Relaxed structures: Mg2FeGa3

Films of Mg2FeGa3 with (10-10) faces were cut to different thicknesses. Each has the bulk's composition, and bare surfaces. Indices refer to the conventional cell of the ordered crystal (P63/mmc). The in-plane lattice was held at the bulk's, and all atoms relaxed.

The (10-10) surface of Mg2FeGa3 (P63/mmc), 4.5 Å film, spin-polarized, relaxed in PBEsol:
12
Lattice="5.207 0 0 0 8.0675 0 0 0 16.0061" pbc="T T F"
Ga 2.603 2.017 6.394
Mg 0 0.434 6.609
Mg 0 3.6 6.609
Ga 1.306 6.051 7.237
Ga 3.901 6.051 7.237
Fe 2.603 0 8.003
Fe 2.603 4.034 8.003
Ga 1.306 2.017 8.769
Ga 3.901 2.017 8.769
Mg 0 4.468 9.397
Mg 0 7.634 9.397
Ga 2.603 6.051 9.612

The (10-10) surface of Mg2FeGa3 (P63/mmc), 4.5 Å film, spin-polarized, relaxed in r2SCAN (doubtful):
12
Lattice="5.2498 0 0 0 8.2217 0 0 0 16.0061" pbc="T T F"
Ga 2.625 2.055 6.33
Mg 0 0.461 6.571
Mg 0 3.649 6.571
Ga 1.298 6.166 7.225
Ga 3.952 6.166 7.225
Fe 2.625 0 8.003
Fe 2.625 4.111 8.003
Ga 1.298 2.055 8.782
Ga 3.952 2.055 8.782
Mg 0 4.572 9.435
Mg 0 7.76 9.435
Ga 2.625 6.166 9.676

The (10-10) surface of Mg2FeGa3 (P63/mmc), 9.0 Å film, spin-polarized, relaxed in PBEsol:
24
Lattice="5.207 0 0 0 8.0675 0 0 0 20.5153" pbc="T T F"
Ga 2.603 2.017 6.423
Mg 0 0.404 6.712
Mg 0 3.63 6.712
Ga 1.316 6.051 7.194
Ga 3.891 6.051 7.194
Fe 2.603 4.045 7.967
Fe 2.603 8.056 7.967
Ga 1.334 2.017 8.745
Ga 3.873 2.017 8.745
Ga 2.603 6.051 9.464
Mg 0 4.454 9.565
Mg 0 7.647 9.565
Mg 2.603 0.42 10.95
Mg 2.603 3.614 10.95
Ga 0 2.017 11.051
Ga 1.27 6.051 11.77
Ga 3.937 6.051 11.77
Fe 0 0.011 12.548
Fe 0 4.022 12.548
Ga 1.288 2.017 13.322
Ga 3.919 2.017 13.322
Mg 2.603 4.437 13.804
Mg 2.603 7.664 13.804
Ga 0 6.051 14.092

The (10-10) surface of Mg2FeGa3 (P63/mmc), 9.0 Å film, spin-polarized, relaxed in r2SCAN (doubtful):
24
Lattice="5.2498 0 0 0 8.2217 0 0 0 20.5153" pbc="T T F"
Ga 2.625 2.055 6.309
Mg 0 0.442 6.6
Mg 0 3.669 6.6
Ga 1.285 6.166 7.123
Ga 3.965 6.166 7.123
Fe 2.625 4.133 7.902
Fe 2.625 8.2 7.902
Ga 1.327 2.055 8.702
Ga 3.923 2.055 8.702
Mg 0 4.568 9.53
Ga 2.625 6.166 9.469
Mg 0 7.765 9.53
Mg 2.625 0.457 10.986
Ga 0 2.055 11.046
Mg 2.625 3.654 10.986
Ga 1.298 6.166 11.814
Ga 3.952 6.166 11.814
Fe 0 0.022 12.614
Fe 0 4.089 12.614
Ga 1.34 2.055 13.393
Ga 3.91 2.055 13.393
Mg 2.625 4.553 13.915
Mg 2.625 7.78 13.915
Ga 0 6.166 14.206

The (10-10) surface of Mg2FeGa3 (P63/mmc), 13.5 Å film, spin-polarized, relaxed in PBEsol:
36
Lattice="5.207 0 0 0 8.0675 0 0 0 25.0245" pbc="T T F"
Ga 2.603 2.017 6.427
Mg 0 0.408 6.718
Mg 0 3.626 6.718
Ga 1.31 6.051 7.198
Ga 3.897 6.051 7.198
Fe 2.603 4.046 7.945
Fe 2.603 8.055 7.945
Ga 1.344 2.017 8.755
Ga 3.863 2.017 8.755
Ga 2.603 6.051 9.451
Mg 0 4.45 9.583
Mg 0 7.651 9.583
Mg 2.603 0.406 11.026
Ga 0 2.017 11.025
Mg 2.603 3.628 11.026
Ga 1.288 6.051 11.78
Ga 3.919 6.051 11.78
Fe 0 0 12.512
Fe 0 4.034 12.512
Ga 1.288 2.017 13.244
Ga 3.919 2.017 13.244
Mg 2.603 4.44 13.998
Ga 0 6.051 14
Mg 2.603 7.662 13.998
Mg 0 0.416 15.442
Mg 0 3.617 15.442
Ga 2.603 2.017 15.574
Ga 1.344 6.051 16.27
Ga 3.863 6.051 16.27
Fe 2.603 0.013 17.08
Fe 2.603 4.021 17.08
Ga 1.31 2.017 17.827
Ga 3.897 2.017 17.827
Mg 0 4.441 18.306
Mg 0 7.66 18.306
Ga 2.603 6.051 18.597

The (10-10) surface of Mg2FeGa3 (P63/mmc), 13.5 Å film, spin-polarized, relaxed in r2SCAN (doubtful):
36
Lattice="5.2498 0 0 0 8.2217 0 0 0 25.0245" pbc="T T F"
Ga 2.625 2.055 6.286
Mg 0 0.439 6.6
Mg 0 3.672 6.6
Ga 1.288 6.166 7.131
Ga 3.962 6.166 7.131
Fe 2.625 4.123 7.876
Fe 2.625 8.209 7.876
Ga 1.332 2.055 8.689
Ga 3.917 2.055 8.689
Ga 2.625 6.166 9.437
Mg 0 4.555 9.524
Mg 0 7.778 9.524
Mg 2.625 0.421 11.013
Ga 0 2.055 10.989
Mg 2.625 3.689 11.013
Ga 1.306 6.166 11.766
Ga 3.944 6.166 11.766
Fe 0 0 12.512
Fe 0 4.111 12.512
Ga 1.306 2.055 13.259
Ga 3.944 2.055 13.259
Mg 2.625 4.532 14.012
Ga 0 6.166 14.036
Mg 2.625 7.8 14.012
Mg 0 0.444 15.5
Mg 0 3.667 15.5
Ga 2.625 2.055 15.588
Ga 1.332 6.166 16.335
Ga 3.917 6.166 16.335
Fe 2.625 0.013 17.148
Fe 2.625 4.098 17.148
Ga 1.288 2.055 17.893
Ga 3.962 2.055 17.893
Mg 0 4.55 18.425
Mg 0 7.783 18.425
Ga 2.625 6.166 18.738
